Relaxed structures: Fm-3m Al(100) on Fm-3m ScSb(100)

9 cells of Al(100) on 4 of ScSb(100), with [01-1] along [011]; the film is strained by −1.6% and −1.6% in the plane and +1.9% along its normal. The learned potential PET-MAD placed the film on the substrate, for up to three pairs of terminations. DFT then relaxed up to 6 Å on each side of the interface, with the rest of the substrate held and the rest of the film rigid, and the same atoms of each slab alone.

The interface (Al54Sb16Sc16), relaxed in r2SCAN+rVV10:
86
Lattice="8.3039 0 0 0 8.3039 0 0 0 35.84" pbc="T T F"
Sb 0 0.005 7.051
Sb 4.152 0.005 7.051
Sb 0 4.157 7.051
Sb 4.152 4.157 7.051
Sc 2.073 2.085 7.349
Sc 6.225 2.085 7.349
Sc 2.073 6.237 7.349
Sc 6.225 6.237 7.349
Sc 0.001 0.003 10.086
Sc 4.153 0.003 10.086
Sc 0.001 4.155 10.086
Sc 4.153 4.155 10.086
Sb 2.076 2.079 10.177
Sb 6.228 2.079 10.177
Sb 2.076 6.231 10.177
Sb 6.228 6.231 10.177
Sb 4.163 0.004 13.022
Sb 8.296 0.004 13.023
Sc 2.078 2.083 13.064
Sc 6.229 2.091 13.101
Sb 0.001 4.155 13.053
Sb 4.155 4.155 13.055
Sc 2.078 6.228 13.061
Sc 6.229 6.22 13.098
Sc 4.2 0.003 15.883
Sc 8.263 0.003 15.883
Sb 2.079 2.021 16.009
Sc 0.061 4.157 15.965
Sc 4.097 4.157 15.969
Sb 2.079 6.291 16.001
Sb 6.231 2.118 16.122
Sb 6.231 6.194 16.113
Al 2.088 0.034 18.492
Al 4.827 2.835 18.672
Al 7.653 2.835 18.671
Al 2.09 2.856 18.668
Al 2.09 5.519 18.672
Al 4.827 5.542 18.663
Al 7.653 5.542 18.661
Al 4.818 0.034 18.764
Al 7.662 0.034 18.766
Al 0.721 1.415 20.638
Al 3.456 1.414 20.639
Al 6.241 1.43 20.648
Al 6.241 4.189 20.635
Al 6.24 6.944 20.646
Al 0.72 6.96 20.64
Al 3.457 6.96 20.641
Al 0.691 4.187 20.689
Al 3.486 4.187 20.691
Al 2.088 0.036 22.608
Al 4.847 0.035 22.615
Al 7.634 0.035 22.615
Al 2.088 2.803 22.619
Al 4.853 2.807 22.614
Al 7.628 2.807 22.614
Al 2.088 5.572 22.618
Al 4.853 5.569 22.614
Al 7.628 5.569 22.614
Al 0.705 1.42 24.65
Al 3.473 1.42 24.65
Al 6.241 1.42 24.65
Al 0.705 4.188 24.65
Al 3.473 4.188 24.65
Al 6.241 4.188 24.65
Al 0.705 6.956 24.65
Al 3.473 6.956 24.65
Al 6.241 6.956 24.65
Al 2.086 0.035 26.691
Al 4.854 0.035 26.691
Al 7.622 0.035 26.691
Al 2.086 2.803 26.691
Al 4.854 2.803 26.691
Al 7.622 2.803 26.691
Al 2.086 5.571 26.691
Al 4.854 5.571 26.691
Al 7.622 5.571 26.691
Al 0.703 1.417 28.744
Al 3.471 1.417 28.744
Al 6.239 1.417 28.744
Al 0.703 4.185 28.744
Al 3.471 4.185 28.744
Al 6.239 4.185 28.744
Al 0.703 6.953 28.744
Al 3.471 6.953 28.744
Al 6.239 6.953 28.744

The strained slab of Fm-3m Al(100) alone (Al54), relaxed in r2SCAN+rVV10:
54
Lattice="8.3039 0 0 0 8.3039 0 0 0 24" pbc="T T F"
Al 2.09 0.04 7.096
Al 4.858 0.04 7.096
Al 7.626 0.04 7.096
Al 2.09 2.807 7.096
Al 4.858 2.807 7.096
Al 7.626 2.807 7.096
Al 2.09 5.575 7.096
Al 4.858 5.575 7.096
Al 7.626 5.575 7.096
Al 0.706 1.424 9.082
Al 3.474 1.424 9.082
Al 6.242 1.424 9.082
Al 0.706 4.192 9.082
Al 3.474 4.192 9.082
Al 6.242 4.192 9.082
Al 0.706 6.96 9.082
Al 3.474 6.96 9.082
Al 6.242 6.96 9.082
Al 2.09 0.04 11.006
Al 4.858 0.04 11.006
Al 7.626 0.04 11.006
Al 2.09 2.808 11.006
Al 4.858 2.808 11.006
Al 7.626 2.808 11.006
Al 2.09 5.576 11.006
Al 4.858 5.576 11.006
Al 7.626 5.576 11.006
Al 0.706 1.424 13.019
Al 3.474 1.424 13.019
Al 6.242 1.424 13.019
Al 0.706 4.192 13.019
Al 3.474 4.192 13.019
Al 6.242 4.192 13.019
Al 0.706 6.96 13.019
Al 3.474 6.96 13.019
Al 6.242 6.96 13.019
Al 2.088 0.039 15.061
Al 4.856 0.039 15.061
Al 7.624 0.039 15.061
Al 2.088 2.807 15.061
Al 4.856 2.807 15.061
Al 7.624 2.807 15.061
Al 2.088 5.575 15.061
Al 4.856 5.575 15.061
Al 7.624 5.575 15.061
Al 0.705 1.422 17.114
Al 3.473 1.422 17.114
Al 6.241 1.422 17.114
Al 0.705 4.189 17.114
Al 3.473 4.189 17.114
Al 6.241 4.189 17.114
Al 0.705 6.957 17.114
Al 3.473 6.957 17.114
Al 6.241 6.957 17.114
